Relaxed crystal structures

Na2TeCl6 (R-3), relaxed in r2SCAN+rVV10:
{"group": "R-3", "cell": {"a": 6.859, "c": 17.356}, "sites": [["Na", "6c", 0, 0, 0.325], ["Te", "3a", 0, 0, 0], ["Cl", "18f", 0.0157, 0.3159, 0.0833]]}

Na2TeI6 (R-3), relaxed in r2SCAN+rVV10:
{"group": "R-3", "cell": {"a": 7.661, "c": 20.299}, "sites": [["Na", "6c", 0, 0, 0.326], ["Te", "3a", 0, 0, 0], ["I", "18f", 0.0165, 0.3208, 0.0864]]}

K2TeI6 (R-3), relaxed in r2SCAN+rVV10:
{"group": "R-3", "cell": {"a": 8.23, "c": 19.256}, "sites": [["K", "6c", 0, 0, 0.2708], ["Te", "3a", 0, 0, 0], ["I", "18f", 0.0877, 0.329, 0.0872]]}

Na2SBr6 (R-3), relaxed in r2SCAN+rVV10:
{"group": "R-3", "cell": {"a": 6.999, "c": 17.495}, "sites": [["Na", "6c", 0, 0, 0.3082], ["S", "3a", 0, 0, 0], ["Br", "18f", 0.0457, 0.3113, 0.0841]]}

Li2SeBr6 (R-3), relaxed in r2SCAN+rVV10:
{"group": "R-3", "cell": {"a": 6.589, "c": 18.472}, "sites": [["Li", "6c", 0, 0, 0.3319], ["Se", "3a", 0, 0, 0], ["Br", "18f", 0.0047, 0.3225, 0.0813]]}

Cs2SeBr6 (P-3m1), relaxed in optB86b-vdW:
{"group": "P-3m1", "cell": {"a": 7.496, "c": 6.334}, "sites": [["Cs", "2d", "1/3", "2/3", 0.7507], ["Se", "1a", 0, 0, 0], ["Br", "6i", 0.1657, -0.1657, 0.2323]]}

Cs2SeBr6 (P-3m1), relaxed in r2SCAN+rVV10:
{"group": "P-3m1", "cell": {"a": 7.482, "c": 6.317}, "sites": [["Cs", "2d", "1/3", "2/3", 0.7472], ["Se", "1a", 0, 0, 0], ["Br", "6i", 0.1648, -0.1648, 0.2313]]}

K2SeBr6 (P-3), relaxed in optB86b-vdW:
{"group": "P-3", "cell": {"a": 7.293, "c": 6.171}, "sites": [["K", "2d", "1/3", "2/3", 0.7911], ["Se", "1a", 0, 0, 0], ["Br", "6g", 0.2086, -0.1294, 0.2368]]}
